Relaxed crystal structures

CoSeS (P213), relaxed in PBE:
{"group": "P2_13", "cell": {"a": 5.674}, "sites": [["Co", "4a", 0.99, 0.99, 0.99], ["S", "4a", 0.3811, 0.3811, 0.3811], ["Se", "4a", 0.623, 0.623, 0.623]]}

LaCoSn (P4/nmm), relaxed in PBE:
{"group": "P4/nmm", "origin": 2, "cell": {"a": 4.542, "c": 7.051}, "sites": [["La", "2c", 0.25, 0.25, 0.7048], ["Co", "2a", 0.75, 0.25, 0], ["Sn", "2c", 0.25, 0.25, 0.1931]]}

LaCoC (P42/mmc), relaxed in PBE:
{"group": "P4_2/mmc", "cell": {"a": 3.68, "c": 7.694}, "sites": [["La", "2e", 0, 0, 0.25], ["Co", "2b", 0.5, 0.5, 0], ["C", "2c", 0, 0.5, 0]]}

CaCoN (P42/mmc), relaxed in PBE:
{"group": "P4_2/mmc", "cell": {"a": 3.536, "c": 7.171}, "sites": [["Ca", "2e", 0, 0, 0.25], ["Co", "2b", 0.5, 0.5, 0], ["N", "2c", 0, 0.5, 0]]}
